Relaxed crystal structures

In3AlN4 (Cm), relaxed in HSE06:
{"group": "Cm", "cell": {"a": 12.554, "b": 3.418, "c": 5.938, "beta": 117.91}, "sites": [["In", "2a", 0, 0, 0], ["In", "2a", 0.2428, 0, 0.9048], ["In", "2a", 0.4868, 0, 0.489], ["Al", "2a", 0.7445, 0, 0.4168], ["N", "2a", 0.1963, 0, 0.2209], ["N", "2a", 0.433, 0, 0.0971], ["N", "2a", 0.682, 0, 0.6563], ["N", "2a", 0.9168, 0, 0.5905]]}

InGa3N4 (Cm), relaxed in HSE06:
{"group": "Cm", "cell": {"a": 12.044, "b": 3.266, "c": 5.678, "beta": 117.86}, "sites": [["Ga", "2a", 0, 0, 0], ["Ga", "2a", 0.252, 0, 0.9224], ["Ga", "2a", 0.508, 0, 0.51], ["In", "2a", 0.7538, 0, 0.4185], ["N", "2a", 0.1812, 0, 0.1629], ["N", "2a", 0.4407, 0, 0.1114], ["N", "2a", 0.6917, 0, 0.7101], ["N", "2a", 0.953, 0, 0.6181]]}

Cd3WN4 (Pmn21), relaxed in HSE06:
{"group": "Pmn2_1", "cell": {"a": 6.992, "b": 6.077, "c": 5.751}, "sites": [["Cd", "4b", 0.2475, 0.3287, 0.995], ["Cd", "2a", 0.5, 0.8408, 0.9927], ["W", "2a", 0, 0.8262, -0.0067], ["N", "4b", 0.2202, 0.6818, 0.8858], ["N", "2a", 0, 0.1152, 0.8845], ["N", "2a", 0.5, 0.1751, 0.815]]}

Zn3MoN4 (P-43m), relaxed in HSE06:
{"group": "P-43m", "cell": {"a": 4.595}, "sites": [["Mo", "1a", 0, 0, 0], ["Zn", "3c", 0, 0.5, 0.5], ["N", "4e", 0.2331, 0.2331, 0.2331]]}

Mn3MoN4 (Pmn21), relaxed in HSE06:
{"group": "Pmn2_1", "cell": {"a": 6.666, "b": 5.753, "c": 5.389}, "sites": [["Mn", "4b", 0.2468, 0.332, 0.995], ["Mn", "2a", 0.5, 0.8383, 0.9924], ["Mo", "2a", 0, 0.8297, 0.9984], ["N", "4b", 0.2296, 0.679, 0.8852], ["N", "2a", 0, 0.1345, 0.8851], ["N", "2a", 0.5, 0.1733, 0.8413]]}

Zn3MoN4 (I-42m), relaxed in HSE06:
{"group": "I-42m", "cell": {"a": 4.619, "c": 9.109}, "sites": [["Mo", "2a", 0, 0, 0], ["Zn", "2b", 0, 0, 0.5], ["Zn", "4d", 0, 0.5, 0.25], ["N", "8i", 0.2313, 0.2313, 0.1175]]}

Sc3AlN4 (R-3m), relaxed in HSE06:
{"group": "R-3m", "cell": {"a": 3.105, "c": 30.262}, "sites": [["Al", "3a", 0, 0, 0], ["Sc", "3b", 0, 0, 0.5], ["Sc", "6c", 0, 0, 0.2531], ["N", "6c", 0, 0, 0.1235], ["N", "6c", 0, 0, 0.3705]]}

Zn3WN4 (P-43m), relaxed in HSE06:
{"group": "P-43m", "cell": {"a": 4.608}, "sites": [["W", "1a", 0, 0, 0], ["Zn", "3c", 0, 0.5, 0.5], ["N", "4e", 0.2339, 0.2339, 0.2339]]}

Mg3WN4 (P2/c), relaxed in HSE06:
{"group": "P2/c", "cell": {"a": 5.305, "b": 6.142, "c": 5.246, "beta": 109.14}, "sites": [["W", "2e", 0, 0.1579, 0.25], ["Mg", "2e", 0, 0.6335, 0.25], ["Mg", "2f", 0.5, 0.8816, 0.25], ["Mg", "2f", 0.5, 0.3789, 0.25], ["N", "4g", 0.2263, 0.1162, 1.0104], ["N", "4g", 0.2398, 0.359, 0.4832]]}

Mg3WN4 (I-43m), relaxed in HSE06:
{"group": "I-43m", "cell": {"a": 8.638}, "sites": [["W", "8c", 0.1363, 0.1363, 0.1363], ["Mg", "24g", 0.3757, 0.3757, 0.124], ["N", "8c", 0.8852, 0.8852, 0.8852], ["N", "24g", 0.1231, 0.1231, 0.358]]}

Mg3MoN4 (I-43m), relaxed in HSE06:
{"group": "I-43m", "cell": {"a": 8.623}, "sites": [["Mo", "8c", 0.1374, 0.1374, 0.1374], ["Mg", "24g", 0.3759, 0.3759, 0.1265], ["N", "8c", 0.8844, 0.8844, 0.8844], ["N", "24g", 0.1232, 0.1232, 0.3578]]}

Zn3MoN4 (P63mc), relaxed in HSE06:
{"group": "P6_3mc", "cell": {"a": 6.514, "c": 5.302}, "sites": [["Mo", "2b", "1/3", "2/3", 0], ["Zn", "6c", 0.1668, 0.8332, 0.5014], ["N", "2b", "1/3", "2/3", 0.3438], ["N", "6c", 0.177, 0.823, 0.8867]]}

Zn3MoN4 (Pnma), relaxed in HSE06:
{"group": "Pnma", "cell": {"a": 11.297, "b": 6.554, "c": 5.441}, "sites": [["Zn", "8d", 0.1681, 0.5065, 0.3125], ["Zn", "4c", 0.4237, 0.75, 0.2013], ["Mo", "4c", 0.414, 0.25, 0.3149], ["N", "8d", 0.3365, 0.0188, 0.201], ["N", "4c", 0.0661, 0.25, 0.293], ["N", "4c", 0.0875, 0.75, 0.1598]]}
